Relaxed structures: Fd-3m ZnAl2O4(100) on F-43m SiGe(110)

2 cells of ZnAl2O4(100) on 3 of SiGe(110), with [011] along [001]; the film is strained by +2.9% and −3.0% in the plane and +0.2% along its normal. The learned potential PET-MAD placed the film on the substrate, for up to three pairs of terminations. DFT then relaxed up to 6 Å on each side of the interface, with the rest of the substrate held and the rest of the film rigid, and the same atoms of each slab alone.

The interface (36 Al, 36 Ge, 6 H, 72 O, 36 Si and 18 Zn atoms), relaxed in r2SCAN+rVV10:
204
Lattice="0 5.5305 0 -11.7319 0 0 0 0 56" pbc="T T F"
H -11.718 0.519 6.744
H -7.808 0.519 6.744
H -3.897 0.519 6.744
H -9.77 3.64 6.714
H -5.859 3.64 6.714
H -1.949 3.64 6.714
Si -11.725 1.399 7.952
Si -7.814 1.399 7.952
Si -3.903 1.399 7.952
Ge -9.769 2.748 7.967
Ge -5.858 2.748 7.967
Ge -1.948 2.748 7.967
Ge -11.725 0.002 9.887
Ge -7.814 0.002 9.887
Ge -3.903 0.002 9.887
Si -9.771 4.153 9.886
Si -5.86 4.153 9.886
Si -1.95 4.153 9.886
Si -11.729 1.384 11.839
Si -7.819 1.384 11.839
Si -3.908 1.384 11.839
Ge -9.773 2.767 11.841
Ge -5.862 2.767 11.841
Ge -1.952 2.767 11.841
Ge -7.821 0 13.795
Ge -3.911 0 13.795
Ge 0 0 13.795
Si -9.777 4.148 13.795
Si -5.866 4.148 13.795
Si -1.955 4.148 13.795
Si -7.821 1.383 15.751
Si -3.911 1.383 15.751
Si 0 1.383 15.751
Ge -9.777 2.765 15.751
Ge -5.866 2.765 15.751
Ge -1.955 2.765 15.751
Ge -7.821 0 17.706
Ge -3.911 0 17.706
Ge 0 0 17.706
Si -9.777 4.148 17.706
Si -5.866 4.148 17.706
Si -1.955 4.148 17.706
Si -7.821 1.383 19.661
Si -3.911 1.383 19.661
Si 0 1.383 19.661
Ge -9.777 2.765 19.661
Ge -5.866 2.765 19.661
Ge -1.955 2.765 19.661
Ge -7.821 0 21.616
Ge -3.911 0 21.616
Ge 0 0 21.616
Si -9.777 4.148 21.616
Si -5.866 4.148 21.616
Si -1.955 4.148 21.616
Si -7.821 1.383 23.572
Si -3.911 1.383 23.572
Si 0 1.383 23.572
Ge -9.777 2.765 23.572
Ge -5.866 2.765 23.572
Ge -1.955 2.765 23.572
Ge -11.731 0.007 25.538
Ge -7.815 0.006 25.538
Si -9.773 4.151 25.543
Si -5.856 4.161 25.5
Si -1.959 4.161 25.5
Ge -3.907 0.015 25.556
Ge -5.84 2.781 27.434
Ge -1.97 2.782 27.435
Si -7.802 1.379 27.508
Si -0.007 1.381 27.507
Ge -9.77 2.757 27.492
Si -3.904 1.369 27.553
Si -5.769 4.222 29.339
Si -2.03 4.223 29.341
Ge -7.799 5.524 29.5
Ge 0 5.526 29.498
Si -9.764 3.921 29.58
Ge -3.902 0.159 29.687
O -8.525 3.048 30.576
O -5.671 3.034 30.6
O -2.12 3.035 30.603
O -10.997 3.052 30.581
Al -7.122 2.008 30.795
Al -0.667 2.01 30.796
Zn -3.895 2.788 31.478
Zn -9.758 2.856 32.017
O -6.869 1.44 32.564
O -0.912 1.44 32.565
O -6.808 4.559 32.829
O -0.969 4.559 32.831
Al -11.273 0.112 32.927
Al -8.237 0.111 32.925
Al -5.346 0.111 32.852
Al -2.43 0.109 32.857
O -3.887 1.39 32.911
O -3.889 4.404 32.885
O -9.755 1.295 32.991
O -9.755 4.467 33
Zn -6.802 2.954 33.855
Zn -0.976 2.953 33.856
O -5.167 0.166 34.728
O -2.61 0.166 34.729
O -11.054 0.161 34.791
O -8.456 0.161 34.79
Al -3.888 1.546 34.845
Al -3.89 4.29 34.838
Al -9.753 1.525 34.897
Al -9.756 4.302 34.895
O -11.052 2.91 34.972
O -8.457 2.913 34.972
O -5.188 2.915 34.976
O -2.591 2.918 34.976
Zn -6.793 0.148 35.816
Zn -0.984 0.149 35.816
O -9.745 1.672 36.768
O -3.879 1.672 36.768
O -9.764 4.157 36.769
O -3.899 4.157 36.769
Al -11.222 2.915 36.88
Al -8.289 2.916 36.881
Al -5.356 2.915 36.88
Al -2.423 2.916 36.881
O -6.811 1.673 36.994
O -0.945 1.673 36.994
O -6.832 4.157 36.993
O -0.966 4.157 36.993
Zn -9.755 0.15 37.953
Zn -3.889 0.15 37.953
O -11.392 2.906 38.773
O -8.12 2.925 38.773
O -5.526 2.906 38.773
O -2.254 2.925 38.773
Al -6.824 1.532 38.901
Al -0.958 1.532 38.901
Al -6.822 4.297 38.9
Al -0.956 4.297 38.9
O -11.392 0.14 39.028
O -5.526 0.14 39.028
O -8.121 0.159 39.028
O -2.255 0.159 39.028
Zn -9.757 2.916 39.848
Zn -3.891 2.916 39.848
O -6.832 1.392 40.808
O -0.966 1.392 40.808
O -6.812 4.438 40.807
O -0.946 4.438 40.807
Al -8.289 0.15 40.919
Al -2.423 0.15 40.919
Al -11.222 0.15 40.92
Al -5.356 0.15 40.92
O -9.765 1.392 41.032
O -3.899 1.392 41.032
O -9.744 4.438 41.033
O -3.878 4.438 41.033
Zn -6.822 2.915 41.992
Zn -0.956 2.915 41.992
O -8.459 0.141 42.812
O -2.593 0.141 42.812
O -11.053 0.159 42.812
O -5.187 0.159 42.812
Al -9.755 1.532 42.939
Al -3.889 1.532 42.939
Al -9.756 4.297 42.94
Al -3.89 4.297 42.94
O -11.054 2.925 43.067
O -8.459 2.906 43.067
O -5.188 2.925 43.067
O -2.593 2.906 43.067
Zn -6.821 0.132 43.847
Zn -0.955 0.132 43.847
O -9.761 1.665 44.859
O -3.895 1.665 44.859
O -9.754 4.164 44.867
O -3.888 4.164 44.867
O -6.806 1.673 44.998
O -0.94 1.673 44.998
Al -11.205 2.927 44.97
Al -8.303 2.904 44.959
Al -5.339 2.927 44.97
Al -2.437 2.904 44.959
O -6.84 4.142 45.028
O -0.974 4.142 45.028
Zn -9.868 0.16 46.074
Zn -4.002 0.16 46.074
Al -6.783 1.493 46.829
Al -0.917 1.493 46.829
O -8.076 2.867 46.835
O -2.21 2.867 46.835
O -11.417 2.906 46.923
O -5.551 2.906 46.923
Al -6.85 4.281 46.897
Al -0.984 4.281 46.897
O -11.533 0.098 47.052
O -5.667 0.098 47.052
O -8.107 0.186 47.206
O -2.241 0.186 47.206
Zn -9.69 2.85 48.263
Zn -3.824 2.85 48.263
Al -8.986 0.047 48.818
Al -3.12 0.047 48.818
O -9.996 1.295 49.18
O -4.13 1.295 49.18
O -8.634 4.025 49.274
O -2.768 4.025 49.274

The strained slab of Fd-3m ZnAl2O4(100) alone (36 Al, 72 O and 18 Zn atoms), relaxed in r2SCAN+rVV10:
126
Lattice="0 5.5305 0 -11.7319 0 0 0 0 32" pbc="T T F"
O -11.464 2.668 6.556
O -5.325 3.154 6.726
O -8.329 3.281 6.805
O -2.538 1.224 7.236
Al -1.018 1.996 7.311
Al -6.826 3.05 7.447
Zn -9.931 2.926 7.561
Zn -3.901 2.648 7.685
O -6.852 1.397 8.74
O -0.994 4.603 8.843
Al -2.491 0.23 8.884
O -6.83 4.437 8.87
Al -8.317 0.127 9.031
O -0.78 1.479 9.004
O -3.899 4.469 9.019
Al -5.403 0.125 9.094
O -9.753 1.354 9.054
O -9.807 4.437 9.104
Al -11.24 0.133 9.162
O -4.056 1.412 9.204
Zn -6.814 2.863 10.141
Zn -0.944 3.111 10.08
O -5.216 0.114 10.941
O -8.45 0.158 10.894
O -2.613 0.177 10.868
O -11.032 0.159 10.982
Al -3.899 1.534 11.034
Al -9.756 1.552 10.999
Al -9.751 4.298 11.022
Al -3.869 4.301 10.973
O -8.454 2.92 11.146
O -2.591 2.934 11.136
O -11.041 2.933 11.153
O -5.189 2.921 11.164
Zn -6.839 0.157 12.001
Zn -1.005 0.172 11.969
O -9.738 1.686 12.932
O -3.872 1.686 12.932
O -9.757 4.17 12.933
O -3.891 4.17 12.933
Al -11.214 2.928 13.045
Al -8.282 2.929 13.046
Al -5.349 2.928 13.045
Al -2.416 2.929 13.046
O -6.804 1.686 13.158
O -0.938 1.686 13.158
O -6.825 4.171 13.158
O -0.959 4.171 13.158
Zn -9.748 0.164 14.117
Zn -3.882 0.164 14.117
O -11.385 2.919 14.937
O -8.113 2.938 14.937
O -5.519 2.919 14.937
O -2.247 2.938 14.937
Al -6.816 1.546 15.065
Al -0.95 1.546 15.065
Al -6.815 4.311 15.065
Al -0.949 4.311 15.065
O -11.384 0.154 15.193
O -8.114 0.172 15.193
O -5.519 0.154 15.193
O -2.248 0.172 15.193
Zn -9.75 2.929 16.012
Zn -3.884 2.929 16.012
O -6.824 1.405 16.972
O -0.958 1.405 16.972
O -6.805 4.451 16.971
O -0.939 4.451 16.971
Al -11.215 0.164 17.084
Al -8.282 0.163 17.084
Al -5.349 0.164 17.084
Al -2.416 0.163 17.084
O -9.758 1.406 17.197
O -3.892 1.406 17.197
O -9.737 4.451 17.197
O -3.871 4.451 17.197
Zn -6.815 2.929 18.156
Zn -0.949 2.929 18.156
O -11.046 0.173 18.976
O -8.452 0.154 18.976
O -5.18 0.173 18.976
O -2.586 0.154 18.976
Al -9.748 1.545 19.104
Al -3.882 1.545 19.104
Al -9.749 4.311 19.104
Al -3.883 4.311 19.104
O -11.047 2.938 19.232
O -8.451 2.919 19.232
O -5.181 2.938 19.232
O -2.586 2.919 19.232
Zn -6.814 0.145 20.011
Zn -0.948 0.145 20.011
O -9.753 1.679 21.024
O -3.887 1.679 21.024
O -9.747 4.178 21.031
O -3.881 4.178 21.031
Al -11.197 2.941 21.134
Al -8.296 2.917 21.123
Al -5.332 2.941 21.134
Al -2.43 2.917 21.123
O -6.798 1.687 21.163
O -0.932 1.687 21.163
O -6.833 4.155 21.192
O -0.967 4.155 21.192
Zn -9.86 0.174 22.238
Zn -3.994 0.174 22.238
Al -6.776 1.507 22.994
Al -0.91 1.507 22.994
O -8.069 2.88 22.999
O -2.203 2.88 22.999
O -11.41 2.92 23.087
O -5.544 2.92 23.087
Al -6.843 4.295 23.061
Al -0.977 4.295 23.061
O -11.526 0.111 23.216
O -5.66 0.111 23.216
O -8.1 0.2 23.371
O -2.234 0.2 23.371
Zn -9.682 2.864 24.427
Zn -3.817 2.864 24.427
Al -8.979 0.06 24.982
Al -3.113 0.06 24.982
O -9.989 1.308 25.345
O -4.123 1.308 25.345
O -8.627 4.038 25.438
O -2.761 4.038 25.438

The interface (36 Al, 36 Ge, 6 H, 72 O, 36 Si and 18 Zn atoms), relaxed in r2SCAN+rVV10:
204
Lattice="0 5.5305 0 -11.7319 0 0 0 0 56" pbc="T T F"
H -9.77 3.64 6.633
H -5.859 3.64 6.633
H -1.949 3.64 6.633
H -11.718 0.519 6.662
H -7.808 0.519 6.662
H -3.897 0.519 6.662
Si -11.725 1.399 7.87
Si -7.814 1.399 7.87
Si -3.903 1.399 7.87
Ge -9.769 2.748 7.885
Ge -5.858 2.748 7.885
Ge -1.948 2.748 7.885
Ge -11.725 0.002 9.805
Ge -7.814 0.002 9.805
Ge -3.903 0.002 9.805
Si -9.771 4.153 9.804
Si -5.86 4.153 9.804
Si -1.95 4.153 9.804
Si -11.729 1.384 11.758
Si -7.819 1.384 11.758
Si -3.908 1.384 11.758
Ge -9.773 2.767 11.76
Ge -5.862 2.767 11.76
Ge -1.952 2.767 11.76
Ge -7.821 0 13.713
Ge -3.911 0 13.713
Ge 0 0 13.713
Si -9.777 4.148 13.713
Si -5.866 4.148 13.713
Si -1.955 4.148 13.713
Si -7.821 1.383 15.669
Si -3.911 1.383 15.669
Si 0 1.383 15.669
Ge -9.777 2.765 15.669
Ge -5.866 2.765 15.669
Ge -1.955 2.765 15.669
Ge -7.821 0 17.624
Ge -3.911 0 17.624
Ge 0 0 17.624
Si -9.777 4.148 17.624
Si -5.866 4.148 17.624
Si -1.955 4.148 17.624
Si -7.821 1.383 19.579
Si -3.911 1.383 19.579
Si 0 1.383 19.579
Ge -9.777 2.765 19.579
Ge -5.866 2.765 19.579
Ge -1.955 2.765 19.579
Ge -7.821 0 21.535
Ge -3.911 0 21.535
Ge 0 0 21.535
Si -9.777 4.148 21.535
Si -5.866 4.148 21.535
Si -1.955 4.148 21.535
Si -7.821 1.383 23.49
Si -3.911 1.383 23.49
Si 0 1.383 23.49
Ge -9.777 2.765 23.49
Ge -5.866 2.765 23.49
Ge -1.955 2.765 23.49
Si -5.905 4.164 25.441
Si -1.982 4.175 25.401
Ge -11.723 5.489 25.394
Ge -7.844 0.045 25.497
Ge -3.948 0.005 25.469
Si -9.764 4.127 25.467
Si -0.02 1.335 27.306
Ge -1.937 2.722 27.269
Si -3.941 1.436 27.421
Ge -9.85 2.772 27.446
Ge -5.891 2.813 27.411
Si -7.867 1.389 27.529
Si -1.936 4.113 29.165
Ge -0.082 0.119 29.333
Ge -3.813 5.49 29.33
Si -5.866 4.121 29.435
Ge -7.995 5.288 29.385
Si -10.044 4.028 29.498
O -2.204 3.162 30.534
O -5.641 2.931 30.627
Al -1.4 1.613 30.804
O -2.906 0.622 30.929
O -8.058 0.725 30.944
Al -7.277 2.363 31.236
Zn -9.608 3.119 31.62
Zn -3.961 3.034 31.72
O -1.046 1.585 32.568
Al -8.372 0.295 32.77
Al -2.592 0.25 32.792
O -6.805 1.647 32.838
O -6.874 4.737 32.85
O -1.063 4.732 32.777
Al -11.363 0.313 32.945
O -9.925 1.584 32.899
O -9.881 4.641 32.919
O -4.047 4.594 32.933
O -4.043 1.576 33.005
Al -5.503 0.342 33.069
Zn -1.02 3.143 33.821
Zn -6.89 3.215 33.996
O -2.689 0.332 34.717
O -8.572 0.363 34.711
O -11.143 0.36 34.777
Al -9.844 1.744 34.836
O -5.24 0.332 34.862
Al -3.95 1.726 34.895
Al -9.844 4.499 34.862
Al -3.954 4.473 34.898
O -11.144 3.114 34.981
O -8.556 3.122 34.991
O -5.245 3.106 35.024
O -2.652 3.1 34.979
Zn -6.963 0.347 35.824
Zn -1.068 0.341 35.821
O -9.818 1.865 36.78
O -3.952 1.865 36.78
O -9.837 4.35 36.781
O -3.971 4.35 36.781
Al -11.294 3.108 36.893
Al -8.362 3.108 36.893
Al -5.428 3.108 36.893
Al -2.496 3.108 36.893
O -6.884 1.866 37.006
O -1.018 1.866 37.006
O -6.904 4.351 37.006
O -1.038 4.351 37.006
Zn -9.828 0.343 37.965
Zn -3.962 0.343 37.965
O -11.465 3.099 38.785
O -8.193 3.118 38.785
O -5.599 3.099 38.785
O -2.327 3.118 38.785
Al -6.896 1.725 38.913
Al -1.03 1.725 38.913
Al -6.895 4.49 38.912
Al -1.029 4.49 38.912
O -11.464 0.333 39.041
O -5.598 0.333 39.041
O -8.193 0.352 39.041
O -2.327 0.352 39.041
Zn -9.83 3.109 39.86
Zn -3.964 3.109 39.86
O -6.904 1.585 40.82
O -1.038 1.585 40.82
O -6.885 4.631 40.819
O -1.019 4.631 40.819
Al -11.295 0.343 40.932
Al -8.361 0.343 40.932
Al -5.429 0.343 40.932
Al -2.495 0.343 40.932
O -9.837 1.585 41.045
O -3.971 1.585 41.045
O -9.817 4.631 41.045
O -3.951 4.631 41.045
Zn -6.895 3.108 42.004
Zn -1.029 3.108 42.004
O -8.532 0.334 42.824
O -2.666 0.334 42.824
O -11.126 0.352 42.824
O -5.26 0.352 42.824
Al -9.828 1.725 42.951
Al -3.962 1.725 42.951
Al -9.829 4.49 42.952
Al -3.963 4.49 42.952
O -11.126 3.118 43.08
O -8.531 3.099 43.079
O -5.26 3.118 43.08
O -2.665 3.099 43.079
Zn -6.894 0.263 43.883
Zn -1.029 0.263 43.883
O -9.842 1.862 44.871
O -3.976 1.862 44.871
O -9.829 4.349 44.872
O -3.963 4.349 44.872
O -6.87 1.861 44.971
O -1.004 1.861 44.971
Al -11.29 3.13 44.966
Al -8.361 3.122 44.972
Al -5.424 3.13 44.966
Al -2.495 3.122 44.972
O -6.887 4.313 45.112
O -1.021 4.313 45.112
Zn -9.968 0.325 46.064
Zn -4.102 0.325 46.064
Al -6.886 1.61 46.748
Al -1.02 1.61 46.748
O -8.183 3.002 46.846
O -2.317 3.002 46.846
O -11.463 3.015 46.965
O -5.597 3.015 46.965
O -11.587 0.297 47.112
O -5.721 0.297 47.112
O -8.236 0.377 47.08
O -2.37 0.377 47.08
Al -6.9 4.404 47.226
Al -1.034 4.404 47.226
Zn -9.822 2.593 47.958
Zn -3.955 2.593 47.958
Al -8.471 0.227 48.873
Al -2.605 0.227 48.873
O -7.434 4.436 48.971
O -1.568 4.436 48.971
O -9.408 1.508 49.386
O -3.542 1.508 49.386

The strained slab of Fd-3m ZnAl2O4(100) alone (36 Al, 72 O and 18 Zn atoms), relaxed in r2SCAN+rVV10:
126
Lattice="0 5.5305 0 -11.7319 0 0 0 0 33.6" pbc="T T F"
O -5.958 3.194 7.29
O -8.957 3.174 7.59
O -2.586 0.632 7.67
O -2.663 3.45 7.958
Al -1.832 2.02 8.136
Al -7.376 3.148 8.171
Zn -4.545 2.949 8.371
Zn -10.293 3.077 8.812
Al -2.68 4.946 8.856
O -0.48 2.005 9.23
O -7.168 1.619 9.508
O -7.148 4.63 9.542
O -4.246 4.661 9.742
O -1.09 4.889 9.7
Al -5.63 0.392 9.812
O -4.422 1.728 9.835
Al -8.498 0.349 9.883
Al -11.43 0.454 9.94
O -10.037 4.704 9.896
O -9.882 1.569 9.968
Zn -1.126 3.304 10.834
Zn -6.991 3.111 10.901
O -5.469 0.352 11.641
O -8.657 0.345 11.726
O -2.895 0.402 11.72
Al -4.084 1.764 11.672
Al -4.084 4.569 11.742
O -11.27 0.422 11.761
Al -9.936 1.761 11.845
O -2.785 3.163 11.837
Al -9.977 4.534 11.832
O -8.66 3.148 11.921
O -11.247 3.152 11.913
O -5.392 3.163 11.93
Zn -1.3 0.395 12.736
Zn -7.002 0.381 12.79
O -9.951 1.909 13.704
O -4.085 1.909 13.704
O -9.971 4.394 13.705
O -4.105 4.394 13.705
Al -11.428 3.152 13.817
Al -8.495 3.152 13.818
Al -5.562 3.152 13.817
Al -2.629 3.152 13.818
O -7.017 1.909 13.93
O -1.151 1.909 13.93
O -7.038 4.394 13.93
O -1.172 4.394 13.93
Zn -9.961 0.387 14.889
Zn -4.095 0.387 14.889
O -11.598 3.143 15.709
O -5.732 3.143 15.709
O -8.326 3.161 15.709
O -2.46 3.161 15.709
Al -7.03 1.769 15.837
Al -1.164 1.769 15.837
Al -7.028 4.534 15.837
Al -1.162 4.534 15.837
O -11.598 0.377 15.965
O -8.327 0.396 15.965
O -5.732 0.377 15.965
O -2.461 0.396 15.965
Zn -9.963 3.152 16.784
Zn -4.097 3.152 16.784
O -7.038 1.628 17.744
O -1.172 1.628 17.744
O -7.018 4.674 17.743
O -1.152 4.674 17.743
Al -11.428 0.387 17.857
Al -8.495 0.386 17.856
Al -5.562 0.387 17.857
Al -2.629 0.386 17.856
O -9.971 1.629 17.969
O -4.105 1.629 17.969
O -9.95 4.675 17.969
O -4.084 4.675 17.969
Zn -7.028 3.152 18.928
Zn -1.162 3.152 18.928
O -11.259 0.396 19.748
O -8.665 0.377 19.748
O -5.393 0.396 19.748
O -2.799 0.377 19.748
Al -9.961 1.769 19.876
Al -4.095 1.769 19.876
Al -9.963 4.534 19.877
Al -4.097 4.534 19.877
O -8.665 3.142 20.004
O -2.799 3.142 20.004
O -11.26 3.161 20.004
O -5.394 3.161 20.004
Zn -7.028 0.306 20.807
Zn -1.162 0.306 20.807
O -9.976 1.906 21.795
O -4.11 1.906 21.795
O -9.963 4.393 21.796
O -4.097 4.393 21.796
O -7.003 1.904 21.895
O -1.137 1.904 21.895
Al -11.424 3.174 21.89
Al -8.494 3.165 21.896
Al -5.558 3.174 21.89
Al -2.628 3.165 21.896
O -7.02 4.356 22.036
O -1.154 4.356 22.036
Zn -10.102 0.368 22.988
Zn -4.236 0.368 22.988
Al -7.019 1.653 23.673
Al -1.153 1.653 23.673
O -8.317 3.046 23.77
O -2.451 3.046 23.77
O -11.597 3.059 23.889
O -5.731 3.059 23.889
O -11.721 0.341 24.036
O -5.855 0.341 24.036
O -8.369 0.421 24.004
O -2.503 0.421 24.004
Al -7.034 4.447 24.15
Al -1.168 4.447 24.15
Zn -9.955 2.637 24.882
Zn -4.089 2.637 24.882
Al -8.604 0.271 25.797
Al -2.738 0.271 25.797
O -7.567 4.48 25.895
O -1.701 4.48 25.895
O -9.542 1.552 26.31
O -3.676 1.552 26.31
